Triclinic AgMnAlTe3 from first principles

This crystal was modelled from AgCdAlTe3 (Cm; itself a constructed crystal) by replacing Cd by Mn.

Our DFT code relaxed the cell in r2SCAN, with our DFT code's soft PAW datasets, plane waves to 500 eV, Gaussian smearing of 0.1 eV. That geometry also served for the hybrid HSE06 (VASP). A copy was also relaxed with PBEsol (our DFT code).

Computing times, on virtual CPUs of a shared AMD EPYC server
Method | k-points | One run
r2SCAN (our DFT code) | 5×5×5 | 5.2 min on 16 CPUs
PBEsol (our DFT code) | 5×5×5 | 8.8 min on 4 CPUs
MS-PBEl (VASP) | 5×5×5 | not given
r2SCAN (our DFT code, second run) | 5×5×5 | 2 min on 4 CPUs
HSE06 (VASP) | 3×3×3 | not given
One run is the wall time to compute the 12-atom cell from scratch, at fixed geometry with those k-points, plus any analysis of its bands, orbitals and charges, which differs between methods.

To within 0.02 Å, the relaxed crystal has the higher symmetry Cm. In a test of crystals so near a higher symmetry, about one in twenty had stopped over 1 meV per atom short of its minimum. Spin-orbit coupling is left out of the properties listed below, though the crystal holds Te. The formation energy's elemental references include antiferromagnetic fcc Mn. Bulk AgMnAlTe3 was computed with one antiparallel order, which can lower its symmetry. At its relaxed geometry under PBEsol, the parallel order ends about 90 meV per magnetic atom higher, and no other order was tried.

The crystal is triclinic (P1). Its 12-atom cell in extended XYZ format, in Å:
12
Lattice="4.6267 2.1882 5.7345 7.3784 -2.1891 -0.0466 2.7506 4.3753 -5.78" pbc="T T T"
Al 6.764 4.375 -3.734
Al 11.391 2.187 2
Ag 10.12 2.186 -5.786
Ag 7.369 2.187 -0.005
Mn 10.794 4.374 -1.942
Mn 3.416 2.187 -1.897
Te 4.627 2.188 0.593
Te 8.124 4.375 -1.544
Te 4.176 4.374 -3.32
Te 12.005 4.376 0.547
Te 8.124 -0.001 -1.545
Te 8.803 2.186 2.414

Property | r2SCAN | HSE06 | PBEsol
Band gap (eV) | 1.27 | 1.66 | 0.79
Formation energy (eV/atom) | −0.475 | n/a | −0.165
Volume per atom (Å³) | 31.01 | n/a | 29.63

The hybrid DD-RSH-CAM in our DFT code has no result, as it needs a permittivity, and no sound one was reached.

At 0 K, r2SCAN finds no imaginary vibration at the zone centre.